Relaxed structures: P212121 BeO2H2(001) on Fd-3m Ge(100)

4 cells of BeO2H2(001) on 5 of Ge(100), with [100] along [01-3]; the film is strained by +0.9% and −2.0% in the plane and +0.8% along its normal. The learned potential PET-MAD placed the film on the substrate, for up to three pairs of terminations. DFT then relaxed up to 6 Å on each side of the interface, with the rest of the substrate held and the rest of the film rigid, and the same atoms of each slab alone.

The interface (40 Be, 80 Ge, 90 H and 80 O atoms), relaxed in r2SCAN+rVV10:
290
Lattice="4.0008 8.0016 0 -8.0016 4.0008 0 0 0 56" pbc="T T F"
H -2.807 2.016 7.512
H -1.188 2.007 7.517
H -6.807 6.016 7.512
H -5.189 6.008 7.517
H -2.807 6.016 7.512
H -1.188 6.008 7.517
H 1.194 6.016 7.512
H 2.812 6.008 7.517
H -2.807 10.017 7.512
H -1.188 10.009 7.517
Ge -3.996 2.009 8.456
Ge 0.005 2.009 8.456
Ge -3.996 6.01 8.456
Ge 0.005 6.01 8.456
Ge -3.996 10.011 8.456
Ge 0.003 0.008 9.834
Ge -3.997 4.009 9.834
Ge 0.003 4.009 9.834
Ge -3.997 8.01 9.834
Ge 0.003 8.01 9.834
Ge -5.998 4.005 11.243
Ge -1.997 4.005 11.243
Ge 2.004 4.005 11.243
Ge -1.997 8.006 11.243
Ge 2.004 8.006 11.243
Ge -1.999 2.005 12.664
Ge -6 6.005 12.664
Ge -1.999 6.005 12.664
Ge 2.001 6.005 12.664
Ge -2 10.006 12.664
Ge -4.001 2 14.08
Ge 0 2 14.08
Ge -4.001 6.001 14.08
Ge 0 6.001 14.08
Ge -4.001 10.002 14.08
Ge 0 0 15.495
Ge -4.001 4.001 15.495
Ge 0 4.001 15.495
Ge -4.001 8.002 15.495
Ge 0 8.002 15.495
Ge -6.001 4.001 16.909
Ge -2 4.001 16.909
Ge 2 4.001 16.909
Ge -2 8.002 16.909
Ge 2 8.002 16.909
Ge -2 2 18.324
Ge -6.001 6.001 18.324
Ge -2 6.001 18.324
Ge 2 6.001 18.324
Ge -2 10.002 18.324
Ge -4.001 2 19.738
Ge 0 2 19.738
Ge -4.001 6.001 19.738
Ge 0 6.001 19.738
Ge -4.001 10.002 19.738
Ge 0 0 21.153
Ge -4.001 4.001 21.153
Ge 0 4.001 21.153
Ge -4.001 8.002 21.153
Ge 0 8.002 21.153
Ge -6.001 4.001 22.567
Ge -2 4.001 22.567
Ge 2 4.001 22.567
Ge -2 8.002 22.567
Ge 2 8.002 22.567
Ge -2 2 23.982
Ge -6.001 6.001 23.982
Ge -2 6.001 23.982
Ge 2 6.001 23.982
Ge -2 10.002 23.982
Ge 0.01 2.032 25.44
Ge 0.007 5.932 25.392
Ge -4.001 6.103 25.382
Ge -0.008 9.94 25.359
Ge -4.01 10.03 25.405
Ge -3.986 4.02 26.603
Ge 0.012 0.023 26.838
Ge -0.083 7.918 26.772
Ge 0.039 4.003 26.944
Ge -3.99 8.085 26.903
Ge -5.879 3.836 28.118
Ge 1.929 7.949 28.148
Ge -2.108 4.152 28.157
Ge -1.983 7.972 28.353
Ge 2.038 4.111 28.461
Ge -2.764 2.049 29.185
Ge -5.123 5.833 29.323
Ge -1.254 10.012 29.676
Ge -2.643 5.961 29.771
Ge 2.442 6.249 29.818
H -0.189 6.362 30.421
H -3.211 8.884 30.751
O 0.65 6.25 30.902
O -1.921 2.307 31.028
O -5.615 4.813 31.283
H -6.579 4.924 31.36
H -2.723 2.685 31.476
O -3.601 8.598 31.588
Be -5.382 3.248 31.785
Be -1.493 1.18 32.017
Be 0.687 5.189 32.021
H -5.149 8.933 32.017
H -1.189 4.225 32.095
Be -3.264 7.188 32.09
H 0.724 7.997 32.162
H -4.992 5.892 32.322
H -3.047 9.968 32.332
O 2.025 4.742 32.54
O -0.1 1.012 32.639
O -3.961 2.997 32.581
O -0.59 4.639 32.736
O -2.591 10.762 32.718
O -1.896 6.981 32.791
O 1.278 8.535 32.753
O -4.502 6.543 32.896
H 0.366 1.813 32.958
H -3.574 3.798 32.991
H -1.466 7.805 33.077
Be -5.484 7.634 33.607
Be 0.441 9.723 33.586
Be -3.527 11.734 33.589
Be -1.456 5.725 33.652
H 2.369 7.266 33.819
H 0.398 3.508 34.031
H -3.546 5.533 33.966
H -1.648 9.57 34.023
O 1.16 2.93 34.168
O -2.787 4.947 34.175
O 3.199 7.025 34.249
O -0.863 9.026 34.207
O -2.597 2.338 34.74
O -6.612 4.359 34.782
O -0.549 6.333 34.842
O -4.622 8.333 34.805
H -1.688 2.039 34.929
H -5.681 4.102 34.888
H -3.691 8.085 34.943
H 0.372 6.09 35.071
Be -2.835 3.846 35.367
Be -6.843 5.841 35.383
Be -0.842 7.857 35.386
Be -4.839 9.859 35.352
H -1.102 4.985 35.986
H -5.103 6.985 35.986
H 0.899 8.985 35.986
H -3.102 10.986 35.986
O -0.261 1.901 36.125
O -4.262 3.901 36.125
O 1.739 5.901 36.125
O -2.262 7.902 36.125
O -1.596 4.238 36.38
O -5.597 6.238 36.38
O 0.404 8.238 36.38
O -3.597 10.239 36.38
H -0.598 1.069 36.522
H -4.599 3.07 36.522
H 1.403 5.07 36.522
H -2.598 7.07 36.522
Be -0.696 3.131 37.128
Be -4.697 5.132 37.128
Be 1.304 7.132 37.128
Be -2.696 9.133 37.128
H 1.413 3.228 37.496
H -2.587 5.229 37.496
H 3.414 7.229 37.496
H -0.587 9.229 37.496
O 0.671 3.845 37.664
O -3.33 5.846 37.664
O 2.671 7.846 37.664
O -1.33 9.847 37.664
O -1.565 2.453 38.331
O -5.565 4.453 38.331
O 0.436 6.454 38.331
O -3.565 8.454 38.331
H -2.492 2.71 38.501
H -6.493 4.71 38.501
H -0.492 6.711 38.501
H -4.492 8.711 38.501
Be -1.313 0.935 38.879
Be -5.313 2.936 38.879
Be 0.688 4.936 38.879
Be -3.313 6.937 38.879
H -1.045 3.79 39.487
H -5.045 5.791 39.487
H 0.956 7.791 39.487
H -3.045 9.792 39.487
O 0.114 0.887 39.628
O -3.887 2.888 39.628
O 2.115 4.888 39.628
O -1.886 6.889 39.628
O -0.554 4.54 39.882
O -4.555 6.54 39.882
O 1.446 8.54 39.882
O -2.555 10.541 39.882
H 0.447 1.722 40.022
H -3.553 3.722 40.022
H 2.448 5.722 40.022
H -1.553 7.723 40.022
Be -1.455 5.651 40.623
Be -5.456 7.651 40.623
Be 0.546 9.652 40.623
Be -3.455 11.652 40.623
H 0.445 3.556 40.999
H -3.556 5.556 40.999
H 2.446 7.556 40.999
H -1.555 9.557 40.999
O 1.185 2.936 41.172
O -2.816 4.937 41.172
O 3.186 6.937 41.172
O -0.815 8.938 41.172
O -2.596 2.328 41.832
O -6.596 4.328 41.832
O -0.595 6.328 41.832
O -4.596 8.329 41.832
H -1.671 2.06 42.002
H -5.671 4.06 42.002
H 0.33 6.06 42.002
H -3.671 8.061 42.002
Be -2.837 3.845 42.385
Be -6.838 5.846 42.385
Be -0.837 7.846 42.385
Be -4.838 9.846 42.385
H -1.102 4.985 42.998
H -5.103 6.985 42.998
H 0.899 8.985 42.998
H -3.102 10.986 42.998
O -0.261 1.901 43.137
O -4.262 3.901 43.137
O 1.739 5.901 43.137
O -2.262 7.902 43.137
O -1.596 4.238 43.392
O -5.597 6.238 43.392
O 0.404 8.238 43.392
O -3.597 10.239 43.392
H -0.598 1.069 43.534
H -4.599 3.07 43.534
H 1.403 5.07 43.534
H -2.598 7.07 43.534
Be -0.698 3.128 44.139
Be -4.698 5.129 44.139
Be 1.303 7.129 44.139
Be -2.698 9.13 44.139
H 1.42 3.266 44.522
H -2.581 5.266 44.522
H 3.42 7.267 44.522
H -0.581 9.267 44.522
O 0.657 3.849 44.694
O -3.344 5.849 44.694
O 2.657 7.849 44.694
O -1.344 9.85 44.694
O -1.573 2.449 45.337
O -5.573 4.449 45.337
O 0.428 6.449 45.337
O -3.573 8.45 45.337
H -2.481 2.744 45.519
H -6.482 4.745 45.519
H -0.481 6.745 45.519
H -4.481 8.746 45.519
Be -1.377 0.951 45.903
Be -5.378 2.951 45.903
Be 0.623 4.952 45.903
Be -3.378 6.952 45.903
H -0.931 3.652 46.597
H -4.932 5.653 46.597
H 1.069 7.653 46.597
H -2.932 9.654 46.597
O 0.009 0.832 46.726
O -3.991 2.833 46.726
O 2.01 4.833 46.726
O -1.991 6.833 46.726
O -0.686 4.574 46.79
O -4.687 6.574 46.79
O 1.314 8.575 46.79
O -2.687 10.575 46.79
H 0.348 1.596 47.292
H -3.653 3.596 47.292
Be -1.87 5.402 47.316
H 2.348 5.597 47.292
Be -5.87 7.402 47.316
H -1.653 7.597 47.292
Be 0.131 9.403 47.316
Be -3.87 11.403 47.316
O 1.069 2.703 48.125
O -2.932 4.704 48.125
O 3.069 6.704 48.125
O -0.931 8.704 48.125
H 0.372 3.287 48.43
H -3.629 5.288 48.43
H 2.372 7.288 48.43
H -1.629 9.289 48.43

The strained slab of P212121 BeO2H2(001) alone (40 Be, 80 H and 80 O atoms), relaxed in r2SCAN+rVV10:
200
Lattice="4.0008 8.0016 0 -8.0016 4.0008 0 0 0 30.72" pbc="T T F"
H -2.365 2.997 6.665
H -6.361 4.994 6.657
H -0.36 6.996 6.657
H -4.362 8.996 6.659
O -1.482 2.8 6.99
O -5.481 4.797 6.988
O 0.521 6.799 6.987
O -3.481 8.799 6.989
Be -1.407 1.534 7.809
Be -5.407 3.532 7.808
H -1.028 4.049 7.828
Be 0.594 5.534 7.807
H -5.03 6.051 7.828
Be -3.407 7.534 7.809
H 0.972 8.05 7.829
H -3.03 10.051 7.826
O -0.038 1.087 8.339
O -4.037 3.089 8.34
O 1.963 5.089 8.339
O -2.038 7.088 8.34
O -0.625 4.774 8.401
O -4.628 6.775 8.402
O 1.375 8.775 8.403
O -2.627 10.775 8.401
H 0.558 1.831 8.533
H -3.442 3.833 8.537
H 2.56 5.833 8.532
H -1.441 7.832 8.534
Be -3.555 1.812 9.229
Be -7.555 3.813 9.229
Be -1.553 5.813 9.228
Be -5.555 7.815 9.229
H 0.347 3.619 9.607
H -3.654 5.62 9.606
H 2.346 7.619 9.606
H -1.654 9.62 9.607
O 1.131 3.078 9.801
O -2.87 5.078 9.799
O 3.131 7.079 9.8
O -0.87 9.079 9.802
O -2.637 2.454 10.424
O -6.636 4.453 10.425
O -0.635 6.452 10.425
O -4.637 8.455 10.424
H -1.714 2.193 10.605
H -5.714 4.191 10.606
H 0.288 6.19 10.607
H -3.714 8.193 10.606
Be -2.887 3.963 10.99
Be -6.888 5.962 10.99
Be -0.886 7.962 10.991
Be -4.888 9.964 10.99
H -1.148 5.099 11.605
H -5.149 7.099 11.605
H 0.852 9.1 11.605
H -3.149 11.1 11.605
O -0.308 2.015 11.743
O -4.308 4.016 11.743
O 1.693 6.016 11.743
O -2.308 8.016 11.743
O -1.643 4.352 11.999
O -5.644 6.353 11.999
O 0.357 8.353 11.999
O -3.643 10.353 11.999
H -0.644 1.184 12.14
H -4.645 3.184 12.14
H 1.356 5.184 12.14
H -2.645 7.185 12.14
Be -0.743 3.246 12.747
Be -4.743 5.246 12.747
Be 1.258 7.247 12.747
Be -2.743 9.247 12.747
H 1.367 3.343 13.114
H -2.634 5.343 13.114
H 3.367 7.343 13.114
H -0.634 9.344 13.114
O 0.624 3.96 13.283
O -3.377 5.96 13.283
O 2.625 7.961 13.283
O -1.376 9.961 13.283
O -1.611 2.567 13.95
O -5.612 4.568 13.95
O 0.389 6.568 13.95
O -3.612 8.569 13.95
H -2.538 2.824 14.12
H -6.539 4.825 14.12
H -0.538 6.825 14.12
H -4.539 8.826 14.12
Be -1.359 1.05 14.498
Be -5.36 3.05 14.498
Be 0.641 5.051 14.498
Be -3.36 7.051 14.498
H -1.091 3.905 15.105
H -5.092 5.905 15.105
H 0.909 7.906 15.105
H -3.092 9.906 15.105
O 0.068 1.002 15.246
O -3.933 3.002 15.246
O 2.068 5.003 15.246
O -1.933 7.003 15.246
O -0.601 4.654 15.5
O -4.601 6.654 15.5
O 1.4 8.655 15.5
O -2.601 10.655 15.5
H 0.401 1.836 15.64
H -3.6 3.837 15.64
H 2.401 5.837 15.64
H -1.599 7.837 15.64
Be -3.502 1.765 16.241
Be -7.503 3.765 16.241
Be -1.501 5.765 16.241
Be -5.502 7.766 16.241
H 0.399 3.67 16.618
H -3.602 5.67 16.618
H 2.399 7.671 16.618
H -1.602 9.671 16.618
O 1.139 3.051 16.79
O -2.862 5.051 16.79
O 3.139 7.052 16.79
O -0.862 9.052 16.79
O -2.642 2.442 17.451
O -6.643 4.442 17.451
O -0.642 6.443 17.451
O -4.643 8.443 17.451
H -1.717 2.174 17.621
H -5.718 4.175 17.621
H 0.283 6.175 17.621
H -3.717 8.175 17.621
Be -2.884 3.96 18.003
Be -6.884 5.96 18.003
Be -0.883 7.96 18.003
Be -4.884 9.961 18.003
H -1.148 5.099 18.617
H -5.149 7.099 18.617
H 0.852 9.1 18.617
H -3.149 11.1 18.617
O -0.308 2.015 18.756
O -4.308 4.016 18.756
O 1.693 6.016 18.756
O -2.308 8.016 18.756
O -1.643 4.352 19.011
O -5.644 6.353 19.011
O 0.357 8.353 19.011
O -3.643 10.353 19.011
H -0.644 1.184 19.152
H -4.645 3.184 19.152
H 1.356 5.184 19.152
H -2.645 7.185 19.152
Be -0.744 3.243 19.758
Be -4.745 5.243 19.758
Be 1.256 7.244 19.758
Be -2.744 9.244 19.758
H 1.373 3.38 20.14
H -2.628 5.381 20.14
H 3.373 7.381 20.14
H -0.627 9.382 20.14
O 0.61 3.963 20.312
O -3.391 5.963 20.312
O 2.611 7.964 20.312
O -1.39 9.964 20.312
O -1.619 2.563 20.955
O -5.62 4.564 20.955
O 0.381 6.564 20.955
O -3.62 8.564 20.955
H -2.527 2.859 21.137
H -6.528 4.859 21.137
H -0.527 6.86 21.137
H -4.528 8.86 21.137
Be -1.424 1.065 21.522
Be -5.425 3.066 21.522
Be 0.577 5.066 21.522
Be -3.424 7.067 21.522
H -0.978 3.767 22.215
H -4.979 5.767 22.215
H 1.023 7.768 22.215
H -2.978 9.768 22.215
O -0.037 0.947 22.345
O -4.038 2.947 22.345
O 1.963 4.947 22.345
O -2.037 6.948 22.345
O -0.733 4.688 22.408
O -4.733 6.689 22.408
O 1.268 8.689 22.408
O -2.733 10.69 22.408
H 0.301 1.71 22.911
H -3.7 3.711 22.911
Be -1.916 5.516 22.934
H 2.302 5.711 22.911
Be -5.917 7.517 22.934
H -1.699 7.712 22.911
Be 0.084 9.517 22.934
Be -3.917 11.518 22.934
O 1.023 2.818 23.743
O -2.978 4.818 23.743
O 3.023 6.818 23.743
O -0.978 8.819 23.743
H 0.325 3.402 24.048
H -3.676 5.402 24.048
H 2.325 7.403 24.048
H -1.675 9.403 24.048

The interface (40 Be, 80 Ge, 90 H and 80 O atoms), relaxed in r2SCAN+rVV10:
290
Lattice="4.0008 8.0016 0 -8.0016 4.0008 0 0 0 56" pbc="T T F"
H -2.807 2.016 7.23
H -1.188 2.007 7.236
H -6.807 6.016 7.23
H -5.189 6.008 7.236
H -2.807 6.016 7.23
H -1.188 6.008 7.236
H 1.194 6.016 7.23
H 2.812 6.008 7.236
H -2.807 10.017 7.23
H -1.188 10.009 7.236
Ge -3.996 2.009 8.175
Ge 0.005 2.009 8.175
Ge -3.996 6.01 8.175
Ge 0.005 6.01 8.175
Ge -3.996 10.011 8.175
Ge 0.003 0.008 9.552
Ge -3.997 4.009 9.552
Ge 0.003 4.009 9.552
Ge -3.997 8.01 9.552
Ge 0.003 8.01 9.552
Ge -5.998 4.005 10.961
Ge -1.997 4.005 10.961
Ge 2.004 4.005 10.961
Ge -1.997 8.006 10.961
Ge 2.004 8.006 10.961
Ge -1.999 2.005 12.382
Ge -6 6.005 12.382
Ge -1.999 6.005 12.382
Ge 2.001 6.005 12.382
Ge -2 10.006 12.382
Ge -4.001 2 13.799
Ge 0 2 13.799
Ge -4.001 6.001 13.799
Ge 0 6.001 13.799
Ge -4.001 10.002 13.799
Ge 0 0 15.213
Ge -4.001 4.001 15.213
Ge 0 4.001 15.213
Ge -4.001 8.002 15.213
Ge 0 8.002 15.213
Ge -6.001 4.001 16.628
Ge -2 4.001 16.628
Ge 2 4.001 16.628
Ge -2 8.002 16.628
Ge 2 8.002 16.628
Ge -2 2 18.042
Ge -6.001 6.001 18.042
Ge -2 6.001 18.042
Ge 2 6.001 18.042
Ge -2 10.002 18.042
Ge -4.001 2 19.457
Ge 0 2 19.457
Ge -4.001 6.001 19.457
Ge 0 6.001 19.457
Ge -4.001 10.002 19.457
Ge 0 0 20.871
Ge -4.001 4.001 20.871
Ge 0 4.001 20.871
Ge -4.001 8.002 20.871
Ge 0 8.002 20.871
Ge -6.001 4.001 22.286
Ge -2 4.001 22.286
Ge 2 4.001 22.286
Ge -2 8.002 22.286
Ge 2 8.002 22.286
Ge -2 2 23.7
Ge -6.001 6.001 23.7
Ge -2 6.001 23.7
Ge 2 6.001 23.7
Ge -2 10.002 23.7
Ge 0.002 2.101 25.106
Ge -4.001 5.946 25.12
Ge -0.006 6.024 25.13
Ge -4.009 9.925 25.081
Ge -3.995 2.007 25.153
Ge 0.002 0.007 26.313
Ge -4.105 7.92 26.531
Ge -3.99 3.985 26.625
Ge 0.027 4.085 26.632
Ge 0.02 8.011 26.577
Ge -6.127 4.165 27.858
Ge 2.142 7.838 27.863
Ge -2.071 7.964 27.878
Ge -1.994 4.091 28.111
Ge 2.005 4.028 28.156
Ge -2.801 10.067 28.908
Ge -1.144 1.87 29.04
Ge -6.665 5.975 29.515
Ge 2.717 6.059 29.547
Ge -1.661 6.172 29.498
H -4.217 6.312 29.948
H -5.085 3.041 30.445
O -3.421 6.163 30.488
O -1.624 10.254 30.565
H -0.209 5.165 30.732
H 1.2 9.063 30.796
O -1.84 1.053 30.921
O 0.488 4.869 31.348
H -5.673 5.264 31.54
Be 2.353 7.542 31.618
H -3.704 8.913 31.585
H -1.426 2.265 31.948
Be -3.638 5.526 31.865
Be -1.698 9.505 31.897
H 0.707 6.241 31.971
Be 0.362 3.567 32.051
O -5.061 5.143 32.313
O 0.967 7.171 32.269
O -3.097 9.006 32.338
O -1.001 2.956 32.502
O 3.546 7.364 32.707
H -7.838 4.1 32.848
O -2.484 5.298 32.862
H -1.809 6.002 32.931
O -0.528 9.367 32.891
H -3.924 2.11 33.101
O 1.536 3.328 33.053
H -5.85 8.083 33.111
Be 0.231 7.959 33.427
Be -3.825 10.028 33.443
Be -1.795 3.924 33.503
Be -5.762 5.981 33.552
H 2.259 8.209 34.081
O -2.963 3.098 34.239
H 0.25 4.135 34.243
H -3.68 6.179 34.228
O -0.897 7.093 34.2
H -1.75 10.167 34.161
O -6.898 5.104 34.254
O -4.914 9.162 34.251
O -0.622 4.444 34.543
H -1.665 7.59 34.532
O 1.41 8.458 34.48
O -2.618 10.467 34.472
H 0.32 1.592 34.56
H -3.7 3.599 34.637
H 2.298 5.618 34.595
O -4.553 6.441 34.557
Be -2.552 1.87 35.256
Be -6.563 3.884 35.255
Be -0.555 5.886 35.256
Be -4.549 7.905 35.263
H 1.232 7.032 35.625
H -0.784 3.042 35.653
H -4.782 5.043 35.662
H -2.777 9.038 35.65
O -1.038 2.113 35.806
O -5.038 4.114 35.806
O 0.963 6.114 35.806
O -3.038 8.114 35.806
O -3.649 1.894 36.467
O -7.649 3.895 36.467
O -1.648 5.895 36.467
O -5.649 7.895 36.467
H -2.227 5.126 36.637
H -6.228 7.126 36.637
H -0.227 9.126 36.637
H -4.228 11.127 36.637
Be -0.365 1.253 37.019
Be -4.366 3.253 37.019
Be 1.635 5.253 37.019
Be -2.366 7.254 37.019
H -0.437 5.124 37.633
H -4.438 7.124 37.633
H 1.564 9.125 37.633
H -2.437 11.125 37.633
O 0.741 2.152 37.772
O -3.26 4.153 37.772
O 2.742 6.153 37.772
O -1.259 8.153 37.772
O -1.593 0.822 38.027
O -5.594 2.823 38.027
O 0.407 4.823 38.027
O -3.594 6.824 38.027
H -2.491 3.689 38.168
H -6.492 5.69 38.168
H -0.491 7.69 38.168
H -4.492 9.691 38.168
Be 0.351 3.398 38.775
Be -3.65 5.398 38.775
Be 2.351 7.399 38.775
Be -1.65 9.399 38.775
H -1.395 2.21 39.142
H -5.396 4.21 39.142
H 0.605 6.21 39.142
H -3.395 8.211 39.142
O -1.171 3.149 39.311
O -5.172 5.149 39.311
O 0.829 7.15 39.311
O -3.172 9.15 39.311
O 1.453 3.376 39.978
O -2.548 5.377 39.978
O 3.453 7.377 39.978
O -0.548 9.377 39.978
H 0.04 0.138 40.148
H -3.961 2.138 40.148
H 2.04 4.138 40.148
H -1.961 6.139 40.148
Be -1.839 4.011 40.526
Be -5.84 6.012 40.526
Be 0.161 8.012 40.526
Be -3.84 10.013 40.526
H 0.234 4.134 41.134
H -3.767 6.135 41.134
H 2.234 8.135 41.134
H -1.766 10.135 41.134
O -2.952 3.117 41.275
O -6.953 5.117 41.275
O -0.952 7.118 41.275
O -4.952 9.118 41.275
O -0.608 4.439 41.528
O -4.609 6.44 41.528
O 1.393 8.44 41.528
O -2.608 10.44 41.528
H 0.282 1.584 41.668
H -3.719 3.584 41.668
H 2.282 5.585 41.668
H -1.719 7.585 41.668
Be -2.554 1.868 42.27
Be -6.555 3.868 42.27
Be -0.554 5.869 42.27
Be -4.555 7.869 42.27
H -0.817 3.052 42.646
H -4.818 5.053 42.646
H 1.183 7.053 42.646
H -2.817 9.054 42.646
O -1.038 2.113 42.818
O -5.038 4.114 42.818
O 0.963 6.114 42.818
O -3.038 8.114 42.818
O -3.649 1.894 43.479
O -7.649 3.895 43.479
O -1.648 5.895 43.479
O -5.649 7.895 43.479
H -2.227 5.126 43.649
H -6.228 7.126 43.649
H -0.227 9.126 43.649
H -4.228 11.127 43.649
Be -0.373 1.242 44.029
Be -4.374 3.243 44.029
Be 1.627 5.243 44.029
Be -2.373 7.243 44.029
H -0.419 5.117 44.74
H -4.42 7.117 44.74
H 1.581 9.117 44.74
H -2.42 11.118 44.74
O 0.756 2.133 44.769
O -3.244 4.133 44.769
O 2.757 6.134 44.769
O -1.244 8.134 44.769
O -1.56 0.792 45.057
O -5.561 2.793 45.057
H -2.487 3.603 45.055
O 0.44 4.793 45.057
H -6.488 5.603 45.055
O -3.561 6.793 45.057
H -0.486 7.603 45.055
H -4.487 9.604 45.055
Be 0.445 3.384 45.828
Be -3.556 5.385 45.828
Be 2.445 7.385 45.828
Be -1.556 9.386 45.828
H -1.246 2.134 46.286
H -5.247 4.135 46.286
H 0.755 6.135 46.286
H -3.246 8.135 46.286
O -1.056 3.079 46.421
O -5.056 5.08 46.421
O 0.945 7.08 46.421
O -3.056 9.081 46.421
O 1.629 3.298 46.907
O -2.371 5.299 46.907
O 3.63 7.299 46.907
O -0.371 9.3 46.907
Be -2.087 3.838 47.307
Be -6.088 5.839 47.307
Be -0.087 7.839 47.307
Be -4.088 9.839 47.307
H -3.907 2.033 47.397
H -7.907 4.033 47.397
H -1.906 6.034 47.397
H -5.907 8.034 47.397
O -2.982 3.04 48.22
O -6.983 5.041 48.22
O -0.982 7.041 48.22
O -4.983 9.041 48.22
H 0.412 1.575 48.735
H -3.588 3.575 48.735
H 2.413 5.576 48.735
H -1.588 7.576 48.735

The strained slab of P212121 BeO2H2(001) alone (40 Be, 80 H and 80 O atoms), relaxed in r2SCAN+rVV10:
200
Lattice="4.0008 8.0016 0 -8.0016 4.0008 0 0 0 32" pbc="T T F"
H -0.349 5.063 6.885
H -4.349 7.061 6.889
H 1.652 9.063 6.888
H -2.348 11.064 6.887
O -1.562 0.893 7.411
O -5.562 2.895 7.409
O 0.438 4.895 7.408
O -3.562 6.893 7.412
H -1.316 2.249 8.236
H -5.319 4.246 8.239
H 0.685 6.247 8.24
H -3.317 8.248 8.236
Be 0.334 3.704 8.329
Be -3.667 5.702 8.331
Be 2.335 7.703 8.331
Be -1.666 9.705 8.329
O -1.006 3.056 8.735
O -5.008 5.054 8.736
O 0.995 7.055 8.736
O -3.006 9.055 8.734
O 1.557 3.337 9.219
O -2.443 5.337 9.22
O 3.557 7.335 9.22
O -0.443 9.338 9.219
H -3.801 2.056 9.364
H -7.8 4.053 9.366
H -1.799 6.055 9.366
H -5.802 8.059 9.364
Be -1.791 3.948 9.812
Be -5.794 5.949 9.811
Be 0.208 7.949 9.812
Be -3.79 9.948 9.812
O -2.92 3.11 10.588
H 0.282 4.152 10.592
O -6.921 5.109 10.588
H -3.721 6.152 10.591
O -0.921 7.113 10.588
H 2.281 8.151 10.593
O -4.92 9.111 10.586
H -1.719 10.148 10.595
H 0.307 1.6 10.914
H -3.695 3.6 10.914
O -0.596 4.455 10.866
H 2.307 5.6 10.912
O -4.599 6.456 10.865
H -1.695 7.604 10.914
O 1.402 8.454 10.866
O -2.597 10.452 10.868
Be -2.562 1.887 11.612
Be -6.562 3.886 11.612
Be -0.561 5.889 11.612
Be -4.562 7.889 11.612
H -0.794 3.042 12.004
H -4.794 5.042 12.004
H 1.206 7.043 12.004
H -2.795 9.043 12.003
O -1.046 2.115 12.16
O -5.047 4.115 12.16
O 0.954 6.115 12.16
O -3.047 8.116 12.16
O -3.657 1.896 12.821
O -7.658 3.896 12.821
O -1.657 5.896 12.821
O -5.658 7.897 12.821
H -2.236 5.127 12.991
H -6.237 7.128 12.991
H -0.236 9.128 12.991
H -4.236 11.128 12.991
Be -0.374 1.254 13.373
Be -4.375 3.255 13.373
Be 1.627 5.255 13.373
Be -2.374 7.255 13.373
H -0.445 5.125 13.987
H -4.446 7.126 13.987
H 1.555 9.126 13.987
H -2.446 11.127 13.987
O 0.733 2.154 14.126
O -3.268 4.154 14.126
O 2.733 6.155 14.126
O -1.268 8.155 14.126
O -1.602 0.824 14.381
O -5.603 2.824 14.381
O 0.399 4.825 14.381
O -3.602 6.825 14.381
H -2.5 3.691 14.523
H -6.501 5.691 14.523
H -0.5 7.692 14.523
H -4.5 9.692 14.523
Be 0.342 3.399 15.129
Be -3.659 5.4 15.129
Be 2.342 7.4 15.129
Be -1.658 9.401 15.129
H -1.404 2.211 15.497
H -5.404 4.212 15.497
H 0.597 6.212 15.497
H -3.404 8.212 15.497
O -1.18 3.15 15.665
O -5.181 5.151 15.665
O 0.821 7.151 15.665
O -3.18 9.152 15.665
O 1.444 3.378 16.332
O -2.557 5.378 16.332
O 3.444 7.378 16.332
O -0.556 9.379 16.332
H 0.031 0.139 16.502
H -3.97 2.14 16.502
H 2.032 4.14 16.502
H -1.969 6.14 16.502
Be -1.848 4.013 16.88
Be -5.849 6.013 16.88
Be 0.153 8.014 16.88
Be -3.848 10.014 16.88
H 0.225 4.136 17.488
H -3.775 6.136 17.488
H 2.226 8.136 17.488
H -1.775 10.137 17.488
O -2.961 3.119 17.629
O -6.962 5.119 17.629
O -0.96 7.119 17.629
O -4.961 9.12 17.629
O -0.616 4.441 17.883
O -4.617 6.441 17.883
O 1.384 8.442 17.883
O -2.617 10.442 17.883
H 0.273 1.585 18.022
H -3.728 3.586 18.022
H 2.273 5.586 18.022
H -1.727 7.587 18.022
Be -2.563 1.869 18.624
Be -6.564 3.87 18.624
Be -0.563 5.87 18.624
Be -4.564 7.871 18.624
H -0.826 3.054 19
H -4.826 5.054 19
H 1.175 7.055 19
H -2.826 9.055 19
O -1.046 2.115 19.172
O -5.047 4.115 19.172
O 0.954 6.115 19.172
O -3.047 8.116 19.172
O -3.657 1.896 19.833
O -7.658 3.896 19.833
O -1.657 5.896 19.833
O -5.658 7.897 19.833
H -2.236 5.127 20.003
H -6.237 7.128 20.003
H -0.236 9.128 20.003
H -4.236 11.128 20.003
Be -0.382 1.244 20.383
Be -4.382 3.244 20.383
Be 1.619 5.244 20.383
Be -2.382 7.245 20.383
O 0.748 2.135 21.123
O -3.253 4.135 21.123
H -0.428 5.118 21.094
O 2.748 6.135 21.123
H -4.429 7.118 21.094
O -1.253 8.136 21.123
H 1.572 9.119 21.094
H -2.428 11.119 21.094
O -1.569 0.794 21.412
O -5.57 2.794 21.412
H -2.495 3.604 21.41
O 0.432 4.795 21.412
H -6.496 5.604 21.41
O -3.569 6.795 21.412
H -0.495 7.605 21.41
H -4.496 9.605 21.41
Be 0.436 3.386 22.182
Be -3.565 5.386 22.182
Be 2.436 7.387 22.182
Be -1.564 9.387 22.182
H -1.254 2.136 22.64
H -5.255 4.136 22.64
H 0.746 6.136 22.64
H -3.255 8.137 22.64
O -1.064 3.081 22.775
O -5.065 5.081 22.775
O 0.936 7.082 22.775
O -3.064 9.082 22.775
O 1.621 3.3 23.262
O -2.38 5.3 23.262
O 3.621 7.301 23.262
O -0.379 9.301 23.262
Be -2.096 3.84 23.662
Be -6.097 5.84 23.662
Be -0.096 7.84 23.662
Be -4.096 9.841 23.662
H -3.915 2.034 23.751
H -7.916 4.035 23.751
H -1.915 6.035 23.751
H -5.916 8.036 23.751
O -2.991 3.042 24.575
O -6.992 5.042 24.575
O -0.99 7.043 24.575
O -4.991 9.043 24.575
H 0.404 1.577 25.09
H -3.597 3.577 25.09
H 2.404 5.577 25.09
H -1.597 7.578 25.09
